Relaxed structures: Fm-3m KCl(100) on P-1 HfZrO4(110) [baddeleyite (110)]

6 cells of KCl(100) on 3 of HfZrO4(110), with [011] along [1-1-1]; the film is strained by +2.1% and −3.6% in the plane and +0.4% along its normal. The learned potential PET-MAD placed the film on the substrate, for up to three pairs of terminations. DFT then relaxed up to 6 Å on each side of the interface, with the rest of the substrate held and the rest of the film rigid, and the same atoms of each slab alone.

The interface (36 Cl, 30 Hf, 36 K, 120 O and 30 Zr atoms), relaxed in r2SCAN+rVV10:
252
Lattice="-4.4739 7.2366 0 -11.41 -7.2366 0 0 0 48" pbc="T T F"
O -8.845 -3.066 6.726
O -8.024 4.171 6.726
O -2.73 4.171 6.726
O -11.625 -2.977 6.775
O -6.331 -2.977 6.775
O -5.51 4.26 6.775
O -14.426 -0.101 6.852
O -9.131 -0.101 6.852
O -3.837 -0.101 6.852
Zr -12.803 -4.66 7.088
Zr -7.509 -4.66 7.088
O -11.842 0.484 7.055
O -6.548 0.484 7.055
O -1.253 0.484 7.055
Zr -6.688 2.577 7.088
Hf -12.895 -1.35 7.236
Hf -7.6 -1.35 7.236
Hf -2.305 -1.35 7.236
O -11.128 -4.966 8.209
O -10.307 2.271 8.209
O -5.013 2.271 8.209
Hf -10.159 -3.165 8.352
Hf -9.338 4.072 8.352
Hf -4.044 4.072 8.352
Zr -15.456 0.232 8.488
Zr -10.162 0.231 8.488
Zr -4.867 0.231 8.488
O -8.506 -4.538 8.742
O -7.685 2.699 8.742
O -2.39 2.699 8.742
O -11.428 -1.46 8.81
O -6.133 -1.46 8.81
O -5.312 5.776 8.81
O -14.053 -1.551 8.923
O -8.758 -1.551 8.923
O -3.463 -1.551 8.923
O -14.272 0.665 10.279
O -8.977 0.665 10.279
O -3.683 0.665 10.279
O -11.631 0.752 10.349
O -6.337 0.752 10.349
O -1.042 0.752 10.349
O -10.158 -3.607 10.43
O -9.338 3.63 10.43
O -4.043 3.63 10.43
Zr -12.817 -1.013 10.591
Zr -7.522 -1.013 10.591
Zr -2.227 -1.013 10.591
Hf -8.45 -4.854 10.779
Hf -7.629 2.382 10.779
Hf -2.334 2.382 10.779
O -12.816 -3.05 11.024
O -7.521 -3.05 11.024
O -6.7 4.187 11.024
O -11.071 -1.292 11.747
O -5.777 -1.292 11.747
O -4.956 5.944 11.747
Hf -11.011 -6.716 12.058
Hf -10.19 0.521 12.058
Hf -4.896 0.52 12.058
Zr -11.079 -3.291 12.245
Zr -5.784 -3.292 12.245
Zr -4.963 3.945 12.245
O -13.732 -0.681 12.365
O -8.438 -0.681 12.365
O -3.143 -0.681 12.365
O -12.308 -5.076 12.461
O -9.66 -5.016 12.51
O -11.487 2.16 12.461
O -8.839 2.221 12.51
O -6.193 2.16 12.461
O -3.544 2.221 12.51
O -9.799 -2.831 13.915
O -4.505 -2.831 13.915
O -3.684 4.405 13.915
O -12.446 -2.77 13.963
O -7.151 -2.77 13.963
O -6.33 4.466 13.963
O -15.495 0.071 14.059
O -10.201 0.071 14.059
O -4.906 0.071 14.059
Zr -8.38 -4.555 14.179
Zr -7.559 2.681 14.179
Zr -2.265 2.681 14.179
Hf -13.742 -1.131 14.366
Hf -8.448 -1.131 14.366
Hf -3.153 -1.131 14.366
O -12.862 0.682 14.677
O -7.567 0.682 14.677
O -2.272 0.682 14.677
O -11.905 -4.809 15.371
O -11.084 2.428 15.371
O -5.79 2.428 15.371
Hf -11.024 -2.996 15.682
Hf -5.729 -2.996 15.682
Hf -4.909 4.24 15.682
Zr -11.092 0.429 15.869
Zr -5.797 0.428 15.869
Zr -0.503 0.428 15.869
O -9.271 -4.197 15.99
O -8.451 3.039 15.99
O -3.156 3.039 15.99
O -12.321 -1.357 16.085
O -7.026 -1.357 16.085
O -14.967 -1.296 16.134
O -9.673 -1.296 16.134
O -4.378 -1.296 16.134
O -6.206 5.88 16.085
O -10.633 -6.348 17.539
O -9.812 0.889 17.539
O -4.518 0.889 17.539
O -12.459 0.95 17.588
O -7.164 0.95 17.588
O -1.869 0.95 17.588
O -11.034 -3.446 17.683
O -5.74 -3.446 17.683
O -4.919 3.791 17.683
Zr -13.688 -0.835 17.803
Zr -8.393 -0.835 17.803
Zr -3.098 -0.835 17.803
Hf -9.282 -4.647 17.99
Hf -8.461 2.589 17.99
Hf -3.166 2.589 17.99
O -13.695 -2.835 18.302
O -8.401 -2.835 18.302
O -7.58 4.402 18.302
O -11.952 -1.079 19.041
O -6.657 -1.078 19.041
O -5.835 6.157 19.04
Hf -11.849 -6.515 19.288
Hf -11.029 0.722 19.285
Hf -5.732 0.722 19.289
Zr -11.945 -3.11 19.477
Zr -6.65 -3.109 19.474
Zr -5.828 4.129 19.478
O -14.609 -0.526 19.608
O -9.316 -0.527 19.602
O -4.019 -0.524 19.607
O -7.85 -4.883 19.708
O -7.028 2.357 19.71
O -1.733 2.355 19.71
O -10.499 -4.803 19.756
O -9.679 2.436 19.756
O -4.383 2.438 19.758
O -10.696 -2.615 21.142
O -5.402 -2.606 21.14
O -4.581 4.628 21.148
O -13.318 -2.666 21.249
O -8.025 -2.673 21.236
O -7.202 4.578 21.243
O -10.943 0.422 21.313
O -5.646 0.425 21.317
O -0.356 0.423 21.319
Zr -9.295 -4.372 21.5
Zr -8.473 2.874 21.501
Zr -3.18 2.87 21.508
Hf -14.605 -0.959 21.662
Hf -9.311 -0.963 21.651
Hf -4.017 -0.957 21.663
O -13.618 0.83 21.837
O -8.332 0.837 21.832
O -3.03 0.832 21.838
Hf -11.879 -2.81 22.89
Hf -6.589 -2.807 22.877
Hf -5.763 4.428 22.89
O -12.98 -4.599 22.989
O -7.686 -4.599 22.983
Zr -11.958 0.524 23.005
Zr -6.68 0.533 23.003
Zr -1.378 0.531 23.011
O -6.863 2.644 22.97
O -10.358 -4.12 23.162
O -7.881 -1.159 23.245
O -9.534 3.133 23.163
O -4.236 3.127 23.17
O -13.174 -1.155 23.271
O -2.587 -1.156 23.274
O -10.598 -1.102 23.284
O -5.309 -1.092 23.3
O -4.483 6.15 23.301
K -9.282 -4.389 25.369
K -8.512 2.94 25.411
K -3.172 2.893 25.426
K -9.26 -1.054 25.502
K -14.599 -1.005 25.534
K -4.008 -1.022 25.535
Cl -6.687 -2.846 25.641
Cl -11.757 0.716 25.637
Cl -6.607 0.739 25.624
Cl -5.809 4.382 25.648
Cl -11.928 -2.846 25.659
Cl -1.253 0.729 25.676
Cl -9.494 -1.614 28.649
K -12.441 -0.997 28.617
Cl -8.072 4.412 28.551
K -6.541 -2.213 28.72
Cl -15.426 -0.444 28.714
K -5.077 3.81 28.738
K -10.456 -4.612 28.819
K -2.557 0.189 28.781
K -8.717 1.38 28.839
Cl -2.086 3.22 28.753
Cl -5.59 0.766 28.885
Cl -11.841 2.053 28.878
Cl -10.319 -4.63 31.872
K -13.339 -4.027 31.872
Cl -6.515 -2.218 31.872
K -9.535 -1.615 31.872
Cl -12.556 -1.012 31.872
K -15.576 -0.409 31.872
Cl -2.712 0.194 31.872
K -5.732 0.797 31.872
Cl -8.752 1.4 31.872
K -11.772 2.003 31.872
Cl -4.949 3.812 31.872
K -7.969 4.415 31.872
K -10.319 -4.63 35.006
Cl -13.339 -4.027 35.006
K -6.515 -2.218 35.006
Cl -9.535 -1.615 35.006
K -12.556 -1.012 35.006
Cl -15.576 -0.409 35.006
K -2.712 0.194 35.006
Cl -5.732 0.797 35.006
K -8.752 1.4 35.006
Cl -11.772 2.003 35.006
K -4.949 3.812 35.006
Cl -7.969 4.415 35.006
Cl -10.312 -4.628 38.134
K -13.329 -4.023 38.134
Cl -6.509 -2.216 38.134
K -9.526 -1.611 38.134
Cl -12.549 -1.01 38.134
K -15.566 -0.405 38.134
Cl -2.705 0.196 38.134
K -5.722 0.801 38.134
Cl -8.746 1.402 38.134
K -11.763 2.007 38.134
Cl -4.942 3.814 38.134
K -7.959 4.42 38.134
K -10.315 -4.631 41.233
K -6.511 -2.219 41.233
K -12.551 -1.012 41.233
K -2.708 0.194 41.233
K -8.748 1.4 41.233
K -4.945 3.812 41.233
Cl -13.336 -4.028 41.26
Cl -9.532 -1.616 41.26
Cl -15.573 -0.41 41.26
Cl -5.729 0.796 41.26
Cl -11.769 2.002 41.26
Cl -7.966 4.415 41.26

The strained slab of Fm-3m KCl(100) alone (36 Cl and 36 K atoms), relaxed in r2SCAN+rVV10:
72
Lattice="-4.4739 7.2366 0 -11.41 -7.2366 0 0 0 28.8" pbc="T T F"
Cl -10.319 -4.638 6.582
K -13.341 -4.04 6.615
Cl -6.519 -2.228 6.581
K -9.535 -1.623 6.613
Cl -12.559 -1.025 6.58
K -15.574 -0.418 6.598
Cl -2.712 0.18 6.585
K -5.729 0.79 6.606
Cl -8.75 1.392 6.58
K -11.774 1.992 6.603
Cl -4.952 3.805 6.583
K -7.972 4.403 6.608
K -10.318 -4.637 9.704
Cl -13.341 -4.026 9.712
K -6.517 -2.22 9.707
Cl -9.536 -1.616 9.711
K -12.553 -1.012 9.704
Cl -15.572 -0.416 9.703
K -2.704 0.192 9.708
Cl -5.732 0.791 9.708
K -8.748 1.403 9.708
Cl -11.774 2.004 9.707
K -4.952 3.811 9.713
Cl -7.975 4.415 9.71
Cl -10.321 -4.633 12.833
K -13.341 -4.03 12.833
Cl -6.517 -2.221 12.833
K -9.537 -1.618 12.833
Cl -12.558 -1.015 12.833
K -15.578 -0.412 12.833
Cl -2.714 0.191 12.833
K -5.734 0.794 12.833
Cl -8.754 1.397 12.833
K -11.774 2.001 12.833
Cl -4.951 3.81 12.833
K -7.971 4.413 12.833
K -10.321 -4.633 15.966
Cl -13.341 -4.03 15.966
K -6.517 -2.221 15.966
Cl -9.537 -1.618 15.966
K -12.558 -1.015 15.966
Cl -15.578 -0.412 15.966
K -2.714 0.191 15.966
Cl -5.734 0.794 15.966
K -8.754 1.397 15.966
Cl -11.774 2.001 15.966
K -4.951 3.81 15.966
Cl -7.971 4.413 15.966
Cl -10.314 -4.631 19.094
K -13.331 -4.026 19.094
Cl -6.511 -2.219 19.094
K -9.528 -1.613 19.094
Cl -12.551 -1.013 19.094
K -15.568 -0.407 19.094
Cl -2.707 0.193 19.094
K -5.724 0.799 19.094
Cl -8.748 1.399 19.094
K -11.765 2.005 19.094
Cl -4.944 3.812 19.094
K -7.961 4.417 19.094
K -10.316 -4.633 22.194
Cl -13.338 -4.031 22.221
K -6.513 -2.221 22.194
Cl -9.534 -1.619 22.221
K -12.553 -1.015 22.194
Cl -15.575 -0.413 22.221
K -2.71 0.191 22.194
Cl -5.731 0.793 22.221
K -8.75 1.397 22.194
Cl -11.771 2 22.221
K -4.947 3.809 22.194
Cl -7.968 4.412 22.221
